Relaxed crystal structures

Ti6CuAg2 (I4/mmm), relaxed in r2SCAN:
{"group": "I4/mmm", "cell": {"a": 2.937, "c": 34.358}, "sites": [["Cu", "2a", 0, 0, 0], ["Ti", "4e", 0, 0, 0.4505], ["Ti", "4e", 0, 0, 0.1041], ["Ag", "4e", 0, 0, 0.3365], ["Ti", "4e", 0, 0, 0.2229]]}

Sc2HfTi6 (P6/mmm), relaxed in r2SCAN:
{"group": "P6/mmm", "cell": {"a": 8.194, "c": 2.978}, "sites": [["Hf", "1a", 0, 0, 0], ["Sc", "2c", "1/3", "2/3", 0], ["Ti", "6k", 0.3291, 0, 0.5]]}

KTi6Bi2 (P4/mmm), relaxed in r2SCAN:
{"group": "P4/mmm", "cell": {"a": 4.253, "c": 11.823}, "sites": [["K", "1a", 0, 0, 0], ["Bi", "2h", 0.5, 0.5, 0.1704], ["Ti", "4i", 0, 0.5, 0.3368], ["Ti", "1b", 0, 0, 0.5], ["Ti", "1d", 0.5, 0.5, 0.5]]}

Ti6CoBi2 (P-62m), relaxed in PBEsol:
{"group": "P-62m", "cell": {"a": 7.345, "c": 3.414}, "sites": [["Ti", "3f", 0.232, 0, 0], ["Ti", "3g", 0.6229, 0, 0.5], ["Bi", "2c", "1/3", "2/3", 0], ["Co", "1b", 0, 0, 0.5]]}

Ti6In2N (I4/mmm), relaxed in r2SCAN:
{"group": "I4/mmm", "cell": {"a": 6.136, "c": 7.722}, "sites": [["Ti", "4e", 0, 0, 0.2744], ["Ti", "8h", 0.2444, 0.2444, 0], ["In", "4d", 0, 0.5, 0.25], ["N", "2a", 0, 0, 0]]}

Ti6Sb2O (P-3m1), relaxed in r2SCAN:
{"group": "P-3m1", "cell": {"a": 5.871, "c": 4.793}, "sites": [["Ti", "6i", 0.164, 0.836, 0.2628], ["Sb", "2d", "1/3", "2/3", 0.7558], ["O", "1a", 0, 0, 0]]}

Ba2Ti6O (P-3m1), relaxed in PBEsol:
{"group": "P-3m1", "cell": {"a": 6.762, "c": 4.793}, "sites": [["Ti", "6i", 0.1389, 0.8611, 0.2583], ["Ba", "2d", "1/3", "2/3", 0.7619], ["O", "1a", 0, 0, 0]]}

Ti6Sn2C (P-3m1), relaxed in r2SCAN:
{"group": "P-3m1", "cell": {"a": 5.931, "c": 4.869}, "sites": [["Ti", "6i", 0.1648, 0.8352, 0.2558], ["Sn", "2d", "1/3", "2/3", 0.7545], ["C", "1a", 0, 0, 0]]}

Ti6Al2O (P-3m1), relaxed in r2SCAN:
{"group": "P-3m1", "cell": {"a": 5.776, "c": 4.672}, "sites": [["Ti", "6i", 0.1694, 0.8306, 0.2622], ["Al", "2d", "1/3", "2/3", 0.7554], ["O", "1a", 0, 0, 0]]}

Ti6Sb2O (P-3m1), relaxed in PBEsol:
{"group": "P-3m1", "cell": {"a": 5.838, "c": 4.719}, "sites": [["Ti", "6i", 0.1639, 0.8361, 0.2607], ["Sb", "2d", "1/3", "2/3", 0.7541], ["O", "1a", 0, 0, 0]]}
